Relaxed surfaces of Ba3Ge2Se2 (Amm2)

Miller indices refer to the conventional cell with roughly a = 10.1 Å, b = 6.6 Å, c = 15.0 Å. A slab's termination, or an adsorbate's site, needn't be the most stable one. Unless it was free, the lattice is the bulk crystal's, which may come from another functional.

A (100) slab (12 Ba, 8 Ge and 8 Se atoms), relaxed in r2SCAN+rVV10 with the first 13 atoms held:
28
Lattice="6.612 0 0 3.306 7.8789 0 0 0 33.3608" pbc="T T F"
Ba 6.612 7.155 13.05
Ba 6.612 2.633 13.29
Se 3.306 2.453 13.751
Ba 3.306 4.845 15.704
Se 6.612 5.122 15.704
Se 3.306 2.453 17.657
Ba 6.612 2.633 18.118
Ba 6.612 7.155 18.358
Ge 3.306 6.958 19.283
Ge 1.275 0.819 20.582
Ge 5.337 0.819 20.582
Ba 3.306 3.749 20.582
Se 6.612 4.71 20.582
Se 3.306 2.334 7.749
Ba 6.612 2.415 8.359
Ba 6.612 7.187 8.674
Ge 3.306 6.888 9.619
Ba 3.306 3.669 10.718
Se 6.612 4.648 10.733
Ge 1.269 0.779 10.881
Ge 5.343 0.779 10.881
Ge 3.306 6.926 12.201
Ge 3.306 6.957 21.869
Ba 6.612 7.189 22.758
Ba 6.612 2.656 23.117
Se 3.306 2.47 23.639
Ba 3.306 5.121 25.083
Se 6.612 5.167 25.16

A (102) slab (12 Ba, 8 Ge and 8 Se atoms), relaxed in r2SCAN+rVV10 with the first 8 atoms held:
28
Lattice="6.612 0 0 3.306 12.5408 0 0 0 27.6375" pbc="T T F"
Ba 3.306 12.255 12.778
Se 3.306 0.318 13.525
Ba 6.612 9.637 13.457
Se 3.306 9.165 13.608
Ba 3.306 3.585 14.03
Ge 6.612 2.742 14.458
Ge 6.612 0.719 16.091
Se 3.306 6.127 16.061
Ba 3.306 11.281 8.044
Ge 6.612 9.92 8.124
Se 6.612 1.328 9.781
Ge 6.612 8.089 9.936
Ge 5.366 10.274 10.347
Ge 7.858 10.274 10.347
Ba 3.306 0.938 10.393
Se 3.306 4.336 10.893
Ba 3.306 7.61 10.946
Ba 6.612 4.181 11.034
Ge 1.278 2.821 16.623
Ge 5.334 2.821 16.623
Se 6.612 9.358 16.644
Ba 6.612 5.953 16.68
Ba 3.306 9.169 16.684
Ba 3.306 0.091 16.917
Ba 3.306 4.541 18.987
Ba 6.612 2.031 19.623
Se 6.612 5.146 19.683
Se 3.306 1.482 19.77

A (302) slab (24 Ba, 16 Ge and 16 Se atoms), relaxed in r2SCAN+rVV10 with the first 28 atoms held:
56
Lattice="6.612 0 0 3.306 25.5712 0 0 0 30.7917" pbc="T T F"
Ba 3.306 5.053 13.515
Ge 5.337 11.6 13.551
Ge 7.887 11.6 13.551
Ba 6.612 24.466 13.584
Se 3.306 24.722 13.69
Se 6.612 4.712 13.873
Ba 6.612 18.305 13.912
Ge 6.612 9.496 14.089
Se 6.612 21.51 14.477
Ba 3.306 14.308 14.669
Ge 3.306 17.77 14.692
Ba 3.306 9.325 15.019
Se 6.612 15.197 15.036
Ba 3.306 21.499 14.972
Ba 6.612 12.336 16.521
Ba 6.612 6.177 16.591
Ge 4.581 18.882 16.557
Ge 8.643 18.882 16.557
Se 3.306 6.434 16.696
Ba 6.612 0.017 16.919
Se 3.306 11.994 16.879
Ge 3.306 16.778 17.095
Se 6.612 3.221 17.483
Ba 6.612 21.591 17.675
Ge 6.612 25.053 17.698
Ba 3.306 3.211 17.978
Ba 6.612 16.608 18.025
Se 3.306 22.479 18.042
Ba 6.612 3.579 8.029
Se 6.612 6.616 8.246
Ge 3.306 2.579 8.771
Ba 3.306 6.449 8.894
Ge 2.055 3.905 10.572
Ge 4.557 3.905 10.572
Ba 3.306 11.084 10.978
Ge 3.306 1.793 11.221
Se 3.306 14.229 11.346
Ba 6.612 6.993 11.531
Ge 6.612 10.451 11.695
Se 3.306 7.805 11.781
Ba 6.612 14.105 11.944
Ba 6.612 2.016 12.397
Ba 3.306 13.77 19.343
Se 6.612 13.796 19.401
Ge 2.035 0.589 19.563
Ge 4.577 0.589 19.563
Ba 3.306 19.649 19.624
Se 6.612 19.228 19.995
Ge 6.612 24.045 20.074
Ba 6.612 3.271 20.763
Se 3.306 4.123 20.983
Ba 3.306 24.023 21.096
Ba 6.612 21.174 22.34
Se 3.306 21.158 22.445
Ba 3.306 1.416 22.535
Se 6.612 1.039 22.987
